Relaxed point defects in HgZn7Mg24O32 (Pm-3m)

Each is one defect in a periodic cell, named by the atoms that it adds and removes. Nearby atoms may have rearranged, and its site needn't be the most stable one. Unless it was free, the lattice is the bulk crystal's, which may come from another functional.

One interstitial Hg atom (Hg3Mg48O64Zn14, charge +2), loosely relaxed in r2SCAN:
129
Lattice="8.5039 8.5039 0 8.5039 0 -8.5039 0 8.5039 -8.5039" pbc="T T T"
O 12.848 12.85 -15.143
O 10.657 10.656 -14.853
O 14.915 14.915 -14.917
O 8.509 8.508 -14.745
Hg 12.29 12.284 -13.189
Mg 6.61 6.611 -12.951
O 8.543 6.346 -12.785
O 6.346 8.542 -12.785
Zn 8.522 8.522 -12.769
O 10.635 8.457 -12.766
O 8.457 10.635 -12.767
O 14.974 12.695 -12.812
O 12.696 14.974 -12.815
O 12.88 10.355 -12.652
Mg 10.46 10.46 -12.717
O 10.357 12.879 -12.659
Zn 13.663 13.666 -11.858
O 8.462 8.462 -10.799
O 8.542 4.226 -10.663
O 6.321 6.319 -10.691
Mg 8.533 6.331 -10.679
O 4.226 8.541 -10.664
Mg 6.33 8.531 -10.679
Mg 10.66 8.461 -10.654
O 10.596 10.598 -10.661
Mg 8.46 10.659 -10.655
O 10.621 6.362 -10.647
O 12.747 8.458 -10.643
O 6.361 10.618 -10.648
Mg 12.751 10.559 -10.596
O 14.916 10.591 -10.597
O 8.461 12.747 -10.645
Mg 10.561 12.753 -10.598
O 10.594 14.917 -10.597
O 12.704 12.702 -10.541
Mg 6.609 4.055 -10.402
Mg 4.058 6.608 -10.403
O 6.212 8.463 -8.55
O 4.242 10.635 -8.551
O 8.51 2.264 -8.498
O 6.348 4.227 -8.469
Zn 8.525 4.241 -8.485
O 10.635 4.242 -8.549
O 8.462 6.212 -8.55
O 4.227 6.347 -8.469
Mg 6.331 6.331 -8.477
Mg 10.658 6.355 -8.547
O 12.748 6.361 -8.545
O 2.265 8.509 -8.499
Zn 4.242 8.525 -8.485
Hg 8.489 8.489 -8.521
O 10.753 8.487 -8.524
Zn 12.74 8.481 -8.526
O 14.73 8.498 -8.512
Mg 10.639 10.638 -8.514
O 12.741 10.633 -8.511
Mg 14.834 10.604 -8.47
Mg 6.355 10.658 -8.548
O 8.487 10.753 -8.524
O 6.362 12.747 -8.545
Zn 8.482 12.739 -8.526
O 10.634 12.74 -8.511
Zn 12.73 12.729 -8.464
O 8.499 14.729 -8.512
Mg 10.604 14.833 -8.47
Mg 10.479 4.297 -6.536
Mg 4.297 10.478 -6.541
O 6.363 2.117 -6.393
Mg 8.468 2.147 -6.361
O 4.235 4.235 -6.38
Mg 6.347 4.24 -6.381
O 8.463 4.244 -6.375
Mg 4.24 6.347 -6.382
O 2.116 6.362 -6.393
O 6.365 6.365 -6.39
Mg 8.465 6.355 -6.353
O 10.597 6.358 -6.416
Mg 12.749 6.41 -6.444
Mg 2.148 8.467 -6.361
O 4.244 8.463 -6.375
Mg 6.355 8.465 -6.352
Mg 10.638 8.498 -6.374
O 12.74 8.501 -6.377
Mg 14.831 8.543 -6.408
O 6.357 10.598 -6.416
Mg 8.498 10.637 -6.374
O 10.61 10.61 -6.401
Mg 12.727 10.621 -6.391
Mg 6.409 12.75 -6.445
O 8.5 12.739 -6.377
Mg 10.621 12.726 -6.391
Mg 8.543 14.83 -6.408
O 8.488 8.488 -6.259
O 4.233 2.126 -4.272
Mg 6.344 2.125 -4.27
O 2.126 4.234 -4.272
Zn 4.232 4.232 -4.274
O 6.341 4.238 -4.268
Zn 8.38 4.256 -4.251
Mg 2.125 6.344 -4.269
O 4.239 6.341 -4.268
Mg 6.365 6.363 -4.257
O 8.46 6.367 -4.263
Mg 10.562 6.42 -4.262
Zn 4.257 8.379 -4.251
O 6.369 8.458 -4.263
Zn 8.483 8.482 -4.271
O 10.631 8.503 -4.269
Zn 12.727 8.546 -4.282
Mg 6.42 10.56 -4.261
O 8.502 10.631 -4.269
Mg 10.62 10.62 -4.283
Zn 8.547 12.727 -4.281
O 8.498 8.498 -2.279
Mg 4.235 2.125 -2.159
Mg 2.125 4.236 -2.159
O 4.238 4.238 -2.165
Mg 8.476 6.342 -2.165
Mg 6.342 8.473 -2.165
Mg 10.603 8.54 -2.176
Mg 8.539 10.604 -2.175
O 2.111 2.113 -2.143
Mg 6.363 4.247 -2.141
Mg 4.249 6.362 -2.14
O 6.37 6.367 -2.134
Zn 4.255 4.255 -0.122
Mg 2.146 2.146 -0.037
Mg 6.341 6.341 -0.028
Hg 8.492 8.492 -0.014

One interstitial Hg atom (Hg3Mg48O64Zn14, charge +1, atomic moments summing to 0.9 μB), loosely relaxed in r2SCAN:
129
Lattice="8.5039 8.5039 0 8.5039 0 -8.5039 0 8.5039 -8.5039" pbc="T T T"
O 12.846 12.847 -15.232
O 10.633 10.631 -14.878
O 14.916 14.916 -14.917
O 8.503 8.502 -14.748
Hg 12.306 12.302 -13.189
Mg 6.604 6.604 -12.942
O 8.548 6.357 -12.784
O 6.357 8.547 -12.785
Zn 8.526 8.526 -12.768
O 10.624 8.457 -12.766
O 8.457 10.624 -12.766
O 15.047 12.726 -12.788
O 12.725 15.047 -12.79
O 12.862 10.27 -12.663
Mg 10.489 10.489 -12.723
O 10.273 12.86 -12.666
Zn 13.644 13.646 -11.876
O 8.464 8.465 -10.794
O 8.546 4.227 -10.651
O 6.327 6.325 -10.683
Mg 8.527 6.332 -10.677
O 4.226 8.545 -10.651
Mg 6.332 8.525 -10.678
Mg 10.66 8.465 -10.656
Mg 8.463 10.66 -10.656
O 10.62 6.359 -10.649
O 12.746 8.452 -10.63
O 6.358 10.618 -10.65
O 10.593 10.595 -10.65
Mg 12.746 10.572 -10.619
O 14.913 10.594 -10.6
O 8.453 12.746 -10.631
Mg 10.573 12.748 -10.62
O 10.596 14.914 -10.599
O 12.731 12.731 -10.467
Mg 6.599 4.067 -10.409
Mg 4.069 6.599 -10.409
O 12.748 6.378 -8.555
O 4.243 10.623 -8.551
O 6.378 12.748 -8.555
O 8.503 2.261 -8.506
Zn 4.228 4.228 -8.455
O 6.359 4.228 -8.464
Zn 8.527 4.241 -8.483
O 10.623 4.242 -8.55
O 8.466 6.215 -8.546
Mg 6.333 6.332 -8.482
O 4.228 6.359 -8.463
Mg 10.66 6.353 -8.544
O 2.262 8.502 -8.506
Zn 4.241 8.527 -8.483
O 6.216 8.466 -8.547
Hg 8.49 8.49 -8.521
O 10.751 8.489 -8.521
Zn 12.74 8.483 -8.526
O 14.732 8.5 -8.512
Mg 10.64 10.64 -8.517
O 12.741 10.629 -8.508
Mg 14.833 10.605 -8.475
Mg 6.354 10.66 -8.545
O 8.489 10.751 -8.521
Zn 8.484 12.739 -8.526
O 10.629 12.741 -8.508
O 8.5 14.731 -8.512
Mg 10.605 14.832 -8.474
Mg 10.499 4.288 -6.511
Mg 4.289 10.497 -6.513
O 6.36 2.117 -6.393
Mg 8.472 2.145 -6.361
O 4.236 4.235 -6.38
Mg 6.354 4.24 -6.387
O 8.459 4.243 -6.387
O 2.117 6.358 -6.392
Mg 4.239 6.353 -6.387
O 6.362 6.363 -6.39
Mg 8.468 6.353 -6.35
O 10.595 6.364 -6.417
Mg 12.748 6.39 -6.435
Mg 2.146 8.471 -6.361
O 4.244 8.458 -6.386
Mg 6.354 8.468 -6.35
Mg 10.639 8.494 -6.371
O 12.741 8.504 -6.382
Mg 14.831 8.539 -6.407
O 6.365 10.596 -6.418
Mg 8.495 10.639 -6.371
O 10.613 10.611 -6.399
Mg 12.727 10.616 -6.395
Mg 6.39 12.749 -6.435
O 8.504 12.741 -6.382
Mg 10.616 12.726 -6.394
Mg 8.539 14.83 -6.407
O 8.49 8.49 -6.26
Zn 4.227 0.051 -4.278
O 4.234 2.126 -4.271
Mg 6.352 2.12 -4.27
Zn 0.051 4.227 -4.278
O 2.127 4.234 -4.27
Zn 4.229 4.228 -4.277
O 6.332 4.237 -4.269
Zn 8.356 4.254 -4.252
O 4.238 6.331 -4.269
Mg 2.12 6.351 -4.269
Mg 6.369 6.368 -4.258
O 8.452 6.381 -4.263
Mg 10.573 6.394 -4.264
Zn 4.254 8.354 -4.252
O 6.382 8.451 -4.264
Zn 8.483 8.483 -4.271
O 10.626 8.504 -4.268
Mg 6.394 10.573 -4.264
O 8.504 10.627 -4.268
Mg 10.615 10.615 -4.282
O 8.498 8.499 -2.277
Mg 4.234 2.119 -2.151
Mg 2.119 4.236 -2.151
O 4.237 4.237 -2.173
Mg 8.478 6.339 -2.167
Mg 6.339 8.476 -2.167
Mg 10.605 8.536 -2.177
Mg 8.534 10.605 -2.177
O 2.112 2.113 -2.145
Mg 6.368 4.246 -2.137
Mg 4.248 6.367 -2.136
O 6.368 6.365 -2.137
Zn 4.254 4.254 -0.146
Mg 2.146 2.145 -0.032
Mg 6.339 6.339 -0.027
Hg 8.492 8.492 -0.013

One interstitial Zn atom (Hg2Mg48O64Zn15, charge +1, atomic moments summing to 0.8 μB), loosely relaxed in r2SCAN:
129
Lattice="8.5039 8.5039 0 8.5039 0 -8.5039 0 8.5039 -8.5039" pbc="T T T"
O 10.753 10.576 -14.937
Mg 14.917 12.818 -14.889
O 12.755 12.859 -14.854
O 14.897 14.901 -14.884
O 8.498 8.509 -14.668
Mg 10.503 8.368 -14.642
Mg 12.879 10.972 -14.542
Zn 8.493 4.259 -12.751
O 6.352 8.512 -12.784
O 8.528 10.666 -12.77
O 10.655 12.738 -12.775
O 14.849 12.764 -12.75
O 12.753 14.879 -12.788
Mg 14.887 14.891 -12.772
O 8.493 6.35 -12.744
Mg 10.63 6.34 -12.714
Zn 8.471 8.51 -12.716
O 10.644 8.501 -12.682
Zn 12.762 8.483 -12.658
Mg 10.624 10.627 -12.69
Mg 14.916 10.626 -12.696
O 12.756 10.66 -12.654
Zn 12.748 12.817 -12.696
O 4.259 8.537 -10.816
O 8.481 8.509 -10.761
Mg 12.737 14.732 -10.781
O 8.493 4.266 -10.656
Mg 10.629 4.297 -10.668
Mg 8.492 6.355 -10.655
Mg 6.395 8.541 -10.746
Mg 8.493 10.675 -10.654
O 8.504 12.755 -10.669
O 10.656 14.859 -10.656
O 6.339 6.399 -10.609
O 10.613 6.391 -10.621
Mg 10.647 8.503 -10.622
O 12.758 8.505 -10.628
O 6.379 10.633 -10.645
O 10.609 10.623 -10.601
Mg 12.757 10.624 -10.595
O 14.896 10.628 -10.614
Mg 10.609 12.732 -10.624
O 12.754 12.726 -10.633
Mg 14.887 12.74 -10.624
Zn 4.431 7.982 -9.029
Mg 10.505 2.368 -8.642
O 2.448 8.392 -8.618
O 4.239 10.842 -8.627
Mg 6.368 2.131 -8.499
O 8.5 2.34 -8.502
O 6.356 4.225 -8.499
Zn 8.473 4.293 -8.502
O 10.639 4.328 -8.508
Zn 12.761 4.352 -8.528
O 4.26 6.193 -8.475
O 8.481 6.25 -8.501
Mg 6.395 6.263 -8.468
Mg 10.646 6.389 -8.508
O 12.757 6.382 -8.505
Hg 0.094 8.514 -8.493
Hg 8.467 8.516 -8.495
O 10.766 8.51 -8.498
Zn 12.76 8.512 -8.498
O 14.74 8.509 -8.5
O 6.158 8.555 -8.458
Mg 10.639 10.648 -8.49
O 12.756 10.646 -8.497
Mg 6.327 10.694 -8.514
O 8.464 10.78 -8.491
Zn 8.488 12.743 -8.511
O 10.647 12.73 -8.499
Zn 12.75 12.681 -8.486
O 6.343 12.778 -8.501
O 8.512 14.694 -8.507
Mg 10.631 14.788 -8.507
Zn 3.654 9.442 -7.567
Mg 6.367 0.007 -6.374
O 6.382 2.126 -6.381
Mg 8.482 2.151 -6.355
O 4.246 4.234 -6.358
Mg 6.374 4.237 -6.362
O 8.528 4.241 -6.351
Mg 10.625 4.321 -6.381
O 2.108 6.363 -6.361
O 6.382 6.366 -6.376
O 10.611 6.41 -6.388
Mg 12.759 6.413 -6.386
Mg 10.638 8.521 -6.363
O 12.755 8.512 -6.365
O 10.606 10.63 -6.381
Mg 12.747 10.634 -6.376
O 6.326 10.66 -6.35
Mg 10.618 12.743 -6.366
Mg 8.491 14.836 -6.354
Mg 4.25 6.313 -6.332
Mg 8.495 6.356 -6.337
Mg 6.327 8.497 -6.315
Mg 8.481 10.669 -6.341
O 8.492 12.755 -6.338
O 4.241 8.382 -6.169
O 8.464 8.519 -6.231
Mg 6.373 2.146 -4.271
O 4.244 2.152 -4.272
O 2.121 4.253 -4.252
Zn 4.253 4.254 -4.254
O 6.373 4.251 -4.257
Zn 8.499 4.256 -4.252
O 8.505 6.342 -4.256
Mg 10.609 6.384 -4.279
Zn 8.489 8.5 -4.266
O 10.644 8.51 -4.281
Zn 12.749 8.525 -4.33
Mg 10.617 10.644 -4.268
O 8.491 10.672 -4.254
O 4.246 6.348 -4.227
Mg 6.375 6.371 -4.238
O 6.345 8.51 -4.23
O 8.513 8.503 -2.315
Mg 4.247 2.174 -2.193
O 4.245 4.279 -2.158
Mg 8.506 6.352 -2.154
Mg 10.632 8.505 -2.222
Mg 8.489 10.656 -2.173
O 2.104 2.147 -2.145
Mg 6.374 4.267 -2.136
Mg 4.26 6.382 -2.124
O 6.386 6.385 -2.12
Mg 6.375 8.499 -2.124
Mg 6.374 6.38 -0.005

O in place of one Mg atom (Hg2Mg47O65Zn14, charge -2), loosely relaxed in r2SCAN:
128
Lattice="8.5039 8.5039 0 8.5039 0 -8.5039 0 8.5039 -8.5039" pbc="T T T"
O 10.763 10.613 -14.894
Mg 10.589 12.69 -14.87
O 12.764 12.748 -14.875
Mg 12.732 14.838 -14.882
O 14.865 14.809 -14.881
Mg 10.614 8.547 -14.842
Mg 14.887 16.82 -14.836
O 8.5 8.237 -14.687
O 6.365 8.485 -12.761
O 10.664 8.496 -12.755
Zn 12.75 8.512 -12.755
Zn 8.518 8.628 -12.79
Mg 10.582 10.635 -12.817
Mg 6.503 10.652 -12.84
Zn 8.52 12.674 -12.838
Zn 12.753 12.74 -12.758
O 14.87 12.737 -12.758
Mg 10.634 14.87 -12.751
Mg 6.395 6.347 -12.739
O 8.512 6.302 -12.741
O 12.767 10.632 -12.746
Mg 14.867 10.631 -12.746
O 10.657 12.759 -12.747
O 12.764 14.862 -12.749
O 8.559 10.657 -12.544
O 8.51 8.466 -10.777
O 8.511 4.266 -10.701
Mg 8.515 6.331 -10.669
O 4.263 8.502 -10.667
Mg 6.361 8.51 -10.685
Mg 10.663 8.504 -10.671
O 12.754 8.493 -10.662
Mg 6.398 4.245 -10.623
O 6.377 6.378 -10.63
O 10.641 6.373 -10.632
Mg 2.146 8.512 -10.637
O 6.387 10.627 -10.621
O 10.643 10.625 -10.599
Mg 12.749 10.629 -10.636
O 14.865 10.627 -10.642
Mg 8.519 10.68 -10.599
O 8.517 12.784 -10.629
Mg 10.632 12.754 -10.643
O 12.762 12.761 -10.638
Mg 8.514 14.881 -10.631
O 10.643 14.885 -10.625
Mg 12.757 14.879 -10.637
O 8.524 2.329 -8.765
O 14.735 8.399 -8.573
Mg 6.399 2.173 -8.5
Mg 10.622 2.168 -8.466
Zn 4.267 4.25 -8.509
O 6.351 4.271 -8.502
O 10.665 4.252 -8.505
O 8.508 6.233 -8.536
Mg 10.662 6.331 -8.503
O 12.753 6.325 -8.514
Mg 2.143 6.375 -8.501
O 4.259 6.358 -8.506
Mg 6.357 6.36 -8.524
O 2.269 8.491 -8.516
Zn 4.244 8.521 -8.503
O 6.235 8.514 -8.51
Hg 8.508 8.495 -8.516
O 10.779 8.501 -8.506
Zn 12.773 8.507 -8.488
O 4.267 10.655 -8.526
Mg 6.343 10.663 -8.517
Mg 10.66 10.664 -8.525
O 12.722 10.658 -8.537
O 8.507 10.782 -8.49
Zn 4.246 12.742 -8.508
O 6.364 12.748 -8.509
Zn 8.512 12.791 -8.517
O 10.662 12.763 -8.494
Mg 6.365 14.838 -8.528
O 8.514 14.786 -8.5
Hg 8.481 0.199 -8.306
Zn 8.506 4.212 -8.33
O 5.99 1.682 -6.563
O 4.291 4.239 -6.375
Mg 2.148 4.26 -6.376
Mg 6.455 4.406 -6.362
O 2.157 6.346 -6.38
Mg 4.25 6.389 -6.375
O 6.384 6.443 -6.383
O 10.646 6.407 -6.38
O 12.707 8.425 -6.357
O 4.263 8.493 -6.352
Mg 4.254 10.629 -6.377
O 6.381 10.625 -6.384
O 10.614 10.622 -6.385
Mg 12.637 10.632 -6.383
Mg 6.365 12.742 -6.376
O 8.514 12.734 -6.355
O 7.138 2.588 -6.268
O 8.581 4.51 -6.324
Mg 8.543 6.445 -6.318
Mg 6.34 8.517 -6.341
Mg 10.663 8.482 -6.344
Mg 8.503 10.66 -6.349
Mg 8.528 14.786 -6.342
O 8.511 8.533 -6.226
Zn 4.274 0.004 -4.27
O 4.273 2.135 -4.277
O 2.164 4.238 -4.268
Zn 4.285 4.249 -4.254
Mg 2.125 6.376 -4.256
O 4.26 6.372 -4.256
O 8.509 10.649 -4.264
Mg 2.145 2.127 -4.24
Zn 0.014 4.253 -4.242
O 6.382 4.302 -4.228
Mg 6.395 6.391 -4.226
O 8.517 6.402 -4.217
O 6.361 8.514 -4.242
Zn 8.513 8.502 -4.209
O 10.661 8.514 -4.246
O 2.159 2.124 -2.158
Mg 4.269 2.129 -2.151
O 8.513 8.509 -2.212
Mg 8.514 10.67 -2.204
Mg 2.121 4.241 -2.122
O 4.259 4.248 -2.143
Mg 6.394 4.253 -2.148
Mg 4.255 6.369 -2.131
O 6.38 6.37 -2.132
Mg 6.366 8.498 -2.132

O in place of one Hg atom (HgMg48O65Zn14, charge -2), loosely relaxed in r2SCAN:
128
Lattice="8.5039 8.5039 0 8.5039 0 -8.5039 0 8.5039 -8.5039" pbc="T T T"
Mg 6.474 8.503 -14.975
Mg 8.512 10.582 -14.93
O 10.639 10.632 -14.88
Mg 12.744 10.617 -14.878
Mg 10.636 12.739 -14.876
O 12.761 12.745 -14.873
O 14.881 14.839 -14.872
Mg 12.785 14.875 -14.872
O 8.534 8.514 -14.741
O 8.515 6.34 -12.762
O 6.351 8.501 -12.778
Zn 8.514 8.5 -12.798
O 10.681 8.499 -12.753
Mg 10.635 10.621 -12.766
O 8.514 10.664 -12.758
O 10.659 12.752 -12.756
O 14.878 12.755 -12.758
O 12.765 14.864 -12.757
Mg 14.897 14.884 -12.784
O 12.762 10.638 -12.75
Mg 14.893 10.624 -12.727
Zn 12.765 12.749 -12.75
Zn 8.522 12.755 -12.749
Mg 10.635 14.881 -12.736
O 8.51 8.498 -10.795
Mg 6.389 4.269 -10.657
O 8.516 4.259 -10.662
Mg 8.514 6.342 -10.674
O 4.251 8.501 -10.667
Mg 6.339 8.502 -10.684
Mg 10.665 8.501 -10.679
Mg 8.511 10.653 -10.677
Mg 6.389 12.737 -10.655
O 8.51 12.735 -10.666
O 6.39 6.392 -10.634
O 10.64 6.379 -10.622
O 12.766 8.492 -10.642
O 6.384 10.612 -10.635
O 10.632 10.618 -10.627
Mg 12.787 10.626 -10.612
O 14.9 10.677 -10.642
Mg 10.634 12.766 -10.629
O 12.765 12.766 -10.644
O 10.644 14.877 -10.633
Mg 12.747 14.887 -10.634
Mg 10.582 17.005 -10.582
Mg 8.51 14.938 -10.549
Mg 6.438 2.313 -8.503
O 8.504 2.267 -8.504
Zn 8.538 4.23 -8.504
Zn 4.236 4.277 -8.504
O 6.35 4.312 -8.504
O 10.678 4.251 -8.504
O 8.519 6.225 -8.504
Mg 10.663 6.328 -8.504
Mg 2.089 6.417 -8.504
O 4.249 6.358 -8.504
Mg 6.338 6.359 -8.504
O 12.795 6.357 -8.504
O 15.643 7.984 -8.506
O 2.225 8.496 -8.504
Zn 4.196 8.501 -8.504
O 6.209 8.502 -8.504
Hg 8.468 8.493 -8.504
O 10.731 8.493 -8.503
Zn 12.665 8.462 -8.504
O 14.509 8.955 -8.501
Mg 2.066 10.563 -8.504
O 4.242 10.642 -8.504
Mg 6.334 10.64 -8.504
Mg 10.666 10.67 -8.504
O 12.726 10.711 -8.503
O 8.508 10.761 -8.504
Zn 4.243 12.72 -8.504
O 6.339 12.693 -8.504
Zn 8.546 12.739 -8.504
O 10.677 12.745 -8.504
Mg 6.43 14.696 -8.504
O 8.575 14.66 -8.504
Mg 8.509 14.938 -6.459
Mg 4.283 2.123 -6.395
O 6.396 2.174 -6.364
Mg 2.13 4.262 -6.379
O 4.261 4.262 -6.363
Mg 6.389 4.269 -6.351
O 2.139 6.374 -6.374
Mg 4.243 6.384 -6.373
O 6.39 6.392 -6.373
O 10.64 6.379 -6.385
Mg 2.078 8.501 -6.426
O 12.764 8.493 -6.365
O 6.385 10.612 -6.374
O 10.632 10.618 -6.381
Mg 6.39 12.736 -6.353
O 8.517 4.259 -6.345
Mg 8.514 6.342 -6.333
O 4.251 8.501 -6.341
Mg 6.338 8.502 -6.323
Mg 10.664 8.501 -6.329
Mg 8.512 10.653 -6.332
O 8.51 12.735 -6.342
O 8.51 8.498 -6.213
O 4.258 2.134 -4.258
Mg 6.389 2.12 -4.281
O 2.154 4.248 -4.252
Zn 4.261 4.245 -4.258
Zn 0.018 4.251 -4.258
O 6.373 4.251 -4.251
Mg 2.131 6.377 -4.271
O 4.26 6.36 -4.25
O 10.681 8.499 -4.255
Zn 12.768 8.5 -4.269
Mg 2.131 2.118 -4.242
O 8.515 6.34 -4.246
Mg 6.393 6.38 -4.224
Zn 4.265 8.5 -4.235
O 6.351 8.501 -4.229
Zn 8.514 8.5 -4.21
O 8.514 10.664 -4.25
O 8.535 8.513 -2.269
Mg 0.008 2.078 -2.078
O 2.134 2.128 -2.127
Mg 4.239 2.113 -2.13
Mg 2.131 4.236 -2.131
O 4.256 4.241 -2.135
O 6.377 6.335 -2.136
Mg 4.282 6.371 -2.136
Mg 6.476 8.502 -2.031

O in place of one Zn atom (Hg2Mg48O65Zn13, charge -2), loosely relaxed in r2SCAN:
128
Lattice="8.5039 8.5039 0 8.5039 0 -8.5039 0 8.5039 -8.5039" pbc="T T T"
Mg 8.504 6.369 -14.858
Mg 10.652 8.513 -14.861
O 10.624 10.619 -14.904
Mg 12.745 10.636 -14.886
O 12.772 12.756 -14.911
Mg 14.857 12.756 -14.893
O 14.887 14.883 -14.896
O 8.503 8.47 -14.777
O 8.506 6.351 -12.768
O 6.334 8.492 -12.777
Zn 8.501 8.518 -12.777
O 10.666 8.494 -12.776
O 8.487 10.505 -12.792
O 12.785 10.616 -12.77
Mg 10.568 10.716 -12.765
O 10.862 12.755 -12.828
Zn 12.815 12.755 -12.796
O 14.885 12.757 -12.768
Mg 10.573 14.794 -12.764
O 12.784 14.895 -12.77
Mg 14.88 14.894 -12.77
O 9.026 12.753 -11.394
O 8.5 8.492 -10.78
Mg 8.499 10.776 -10.771
O 8.504 4.252 -10.671
Mg 4.274 6.397 -10.656
Mg 8.504 6.361 -10.667
Mg 12.73 6.4 -10.656
O 4.247 8.502 -10.669
Mg 6.352 8.523 -10.686
Mg 10.649 8.522 -10.689
O 12.751 8.506 -10.669
Mg 12.776 10.611 -10.657
Mg 10.821 12.755 -10.691
Mg 6.389 4.253 -10.631
Mg 10.618 4.251 -10.634
O 6.39 6.387 -10.639
O 10.617 6.386 -10.638
O 6.328 10.611 -10.647
O 10.664 10.613 -10.631
O 14.891 10.623 -10.635
O 12.827 12.756 -10.623
O 10.664 14.896 -10.628
O 8.037 12.762 -10.262
Mg 6.358 2.158 -8.502
Mg 10.645 2.155 -8.508
O 8.5 2.257 -8.541
Zn 4.283 4.252 -8.496
O 6.357 4.252 -8.516
Zn 8.503 4.251 -8.472
O 10.651 4.251 -8.521
Zn 12.723 4.252 -8.492
O 8.504 6.244 -8.539
Mg 6.358 6.345 -8.507
Mg 10.646 6.347 -8.505
O 4.259 6.352 -8.516
O 12.741 6.361 -8.52
O 2.278 8.5 -8.516
Zn 4.25 8.51 -8.522
O 6.221 8.508 -8.52
Hg 8.5 8.512 -8.53
O 10.782 8.505 -8.517
Zn 12.755 8.497 -8.523
O 14.725 8.502 -8.519
O 4.236 10.646 -8.52
Mg 6.346 10.681 -8.532
Mg 10.662 10.655 -8.531
O 12.763 10.655 -8.516
O 8.513 10.769 -8.493
O 6.281 12.756 -8.468
O 10.661 12.755 -8.537
O 8.516 14.744 -8.483
Mg 10.661 14.856 -8.527
Zn 8.532 12.756 -8.366
O 8.507 4.251 -6.455
Mg 4.26 2.127 -6.384
O 6.377 2.121 -6.393
Mg 2.151 4.249 -6.383
O 4.238 4.252 -6.405
O 2.125 6.37 -6.392
Mg 4.261 6.376 -6.384
O 6.378 6.383 -6.398
O 10.625 6.384 -6.397
Mg 12.747 6.371 -6.383
O 4.25 8.503 -6.38
Mg 6.351 8.501 -6.36
Mg 10.653 8.491 -6.358
O 12.753 8.504 -6.38
Mg 14.854 8.508 -6.36
O 6.384 10.63 -6.389
Mg 8.503 10.639 -6.355
O 10.628 10.633 -6.396
Mg 8.503 2.215 -6.297
Mg 10.588 4.249 -6.339
Mg 6.437 4.252 -6.316
Mg 8.504 6.286 -6.296
O 8.504 8.538 -6.273
O 8.507 12.754 -6.335
O 4.227 2.118 -4.272
Mg 6.419 2.18 -4.263
O 2.131 4.251 -4.267
Zn 4.229 4.252 -4.286
O 6.225 4.253 -4.258
Mg 6.421 6.326 -4.267
Mg 2.132 6.386 -4.262
O 4.229 6.386 -4.272
O 8.49 6.502 -4.288
Zn 4.247 8.51 -4.277
O 6.335 8.518 -4.273
Zn 8.502 8.489 -4.274
O 10.666 8.513 -4.272
Zn 12.751 8.497 -4.277
Mg 6.374 10.619 -4.263
Mg 10.634 10.62 -4.265
O 8.504 10.656 -4.265
Zn 0.004 4.252 -4.249
Mg 8.503 6.233 -2.271
O 8.502 8.516 -2.277
Mg 4.222 2.104 -2.151
Mg 6.177 4.253 -2.204
Mg 6.352 8.487 -2.183
Mg 10.65 8.483 -2.184
Mg 8.501 10.648 -2.164
O 2.109 2.115 -2.137
O 4.176 4.252 -2.13
O 6.33 6.401 -2.149
Mg 6.347 6.327 -0.032
Hg 8.5 8.495 -0.026
